Relaxed crystal structures

RbYbO2 (R-3m), relaxed in r2SCAN:
{"group": "R-3m", "cell": {"a": 3.426, "c": 19.375}, "sites": [["Rb", "3a", 0, 0, 0], ["Yb", "3b", 0, 0, 0.5], ["O", "6c", 0, 0, 0.2244]]}

YbOBr (P4/nmm), relaxed in r2SCAN:
{"group": "P4/nmm", "origin": 1, "cell": {"a": 3.758, "c": 8.669}, "sites": [["O", "2a", 0, 0, 0], ["Yb", "2c", 0, 0.5, 0.1306], ["Br", "2c", 0, 0.5, 0.6795]]}

Yb2Pt2Br (R-3m), relaxed in r2SCAN:
{"group": "R-3m", "cell": {"a": 4.379, "c": 23.157}, "sites": [["Yb", "6c", 0, 0, 0.0747], ["Pt", "6c", 0, 0, 0.3309], ["Br", "3b", 0, 0, 0.5]]}

Rb2Yb2Pt7 (P-3m1), relaxed in r2SCAN:
{"group": "P-3m1", "cell": {"a": 5.374, "c": 10.126}, "sites": [["Pt", "1a", 0, 0, 0], ["Pt", "6i", 0.8301, 0.1699, 0.2092], ["Yb", "2d", "1/3", "2/3", 0.0683], ["Rb", "2d", "1/3", "2/3", 0.4309]]}

Rb2YbPt6 (R-3m), relaxed in r2SCAN:
{"group": "R-3m", "cell": {"a": 5.208, "c": 27.084}, "sites": [["Yb", "3a", 0, 0, 0], ["Pt", "18h", 0.4999, 0.5001, 0.0597], ["Rb", "6c", 0, 0, 0.1423]]}

RbYbPt5 (P4/mmm), relaxed in r2SCAN:
{"group": "P4/mmm", "cell": {"a": 3.942, "c": 9.828}, "sites": [["Yb", "1a", 0, 0, 0], ["Pt", "1c", 0.5, 0.5, 0], ["Pt", "4i", 0, 0.5, 0.2092], ["Rb", "1b", 0, 0, 0.5]]}

RbPb2Br5 (I4/mcm), relaxed in r2SCAN:
{"group": "I4/mcm", "cell": {"a": 8.479, "c": 14.855}, "sites": [["Rb", "4a", 0, 0, 0.25], ["Pb", "8h", 0.1666, 0.6666, 0], ["Br", "4c", 0, 0, 0], ["Br", "16l", 0.1558, 0.6558, 0.3664]]}

RbYbPt8 (P6/mmm), relaxed in r2SCAN:
{"group": "P6/mmm", "cell": {"a": 5.26, "c": 9.391}, "sites": [["Yb", "1a", 0, 0, 0], ["Pt", "2c", "1/3", "2/3", 0], ["Pt", "6i", 0.5, 0, 0.2314], ["Rb", "1b", 0, 0, 0.5]]}

RbYbPt3 (P-3m1), relaxed in r2SCAN:
{"group": "P-3m1", "cell": {"a": 5.351, "c": 9.467}, "sites": [["Pt", "6i", 0.8343, 0.1657, 0.2009], ["Yb", "2d", "1/3", "2/3", 0.0668], ["Rb", "2d", "1/3", "2/3", 0.4403]]}

Rb2Yb2Pt7 (R-3m), relaxed in r2SCAN:
{"group": "R-3m", "cell": {"a": 5.377, "c": 29.857}, "sites": [["Pt", "3a", 0, 0, 0], ["Pt", "18h", 0.17, 0.83, 0.0709], ["Yb", "6c", 0, 0, 0.31], ["Rb", "6c", 0, 0, 0.1865]]}

RbYbSe2 (R-3m), relaxed in r2SCAN:
{"group": "R-3m", "cell": {"a": 4.217, "c": 23.624}, "sites": [["Rb", "3a", 0, 0, 0], ["Yb", "3b", 0, 0, 0.5], ["Se", "6c", 0, 0, 0.2307]]}

Rb2PtBr6 (Fm-3m), relaxed in r2SCAN:
{"group": "Fm-3m", "cell": {"a": 10.523}, "sites": [["Pt", "4a", 0, 0, 0], ["Rb", "8c", 0.25, 0.25, 0.25], ["Br", "24e", 0.2364, 0, 0]]}

YbBrF (P4/nmm), relaxed in r2SCAN:
{"group": "P4/nmm", "origin": 1, "cell": {"a": 3.873, "c": 8.224}, "sites": [["F", "2a", 0, 0, 0], ["Yb", "2c", 0, 0.5, 0.1689], ["Br", "2c", 0, 0.5, 0.6703]]}
